HfCu4Au (F-43m)

This crystal was built from HfNi4Au (F-43m; itself a constructed crystal) by replacing Ni by Cu.

We optimised the atoms and lattice with plane-wave r2SCAN in our DFT code, keeping the symmetry. For comparison we relaxed it with the hybrid HSE06 (our DFT code).

Computing times, on virtual CPUs of a shared AMD EPYC server
Method | k-points | One run
r2SCAN (our DFT code) | 10×10×10 | 56 s on 1 CPU
r2SCAN+rVV10 (VASP) | 10×10×10 | not given
OFR2 (VASP) | 10×10×10 | not given
HSE06 (our DFT code) | 8×8×8 | 37 s on 8 CPUs
One run is the wall time to compute the 6-atom cell from scratch, at fixed geometry with those k-points, plus any analysis of its bands, orbitals and charges, which differs between methods.

The plasma energy is the unscreened one, from the bands' slopes on the Fermi surface, which was sampled on a fine grid of its own, and not on the k-mesh. It is not the plasmon's energy, which is shifted by transitions between bands. Among metals that have been measured, Drude fits to optical data mostly come within 10% of such values for simple and noble metals. They are up to about 40% lower for transition metals and their compounds, and lower still for strongly correlated ones. Spin-orbit coupling can matter with Au and Hf: in tests on metals with 5d elements, it lowered the plasma energy by 5% typically and 17% at most. The resistivity is only the part that phonons cause in a perfect, ordered crystal, by the Boltzmann equation with harmonic phonons and no thermal expansion. In tests, half of 74 compounds measured 1.1 to 2 times r2SCAN's value, or 1.2 to 2.1 times PBEsol's, in part from their defects. A quarter measured more, carbides often several times as much, and a few about a third less than was computed. Spin-orbit coupling is left out, and can matter with Au or Hf: in tests with Ta, W, Re, Ir and Pt, leaving it out put the resistivity 4 to 36% low. HSE06 tends to make a metal's bands too wide and its moments too large, so a GGA is often nearer to measurement.

Cubic, F-43m (No. 216), with a = 6.889 Å
Cu 16e (0.125, 0.125, 0.625)
Hf 4a (0, 0, 0)
Au 4c (1/4, 1/4, 1/4)

Property | Method and value
Formation energy (eV/atom) | r2SCAN gives −0.281, HSE06 gives −0.257
Volume per atom (Å³) | r2SCAN gives 13.62, HSE06 gives 13.93
Resistivity from phonons at 300 K (mean over directions), in μΩ cm | r2SCAN gives 27.5
Drude plasma energy (mean over directions), in eV | r2SCAN gives 4.52

It has no band gap in r2SCAN. It has none in HSE06 either.

At 0 K, r2SCAN finds no imaginary vibration in a supercell of 162 atoms.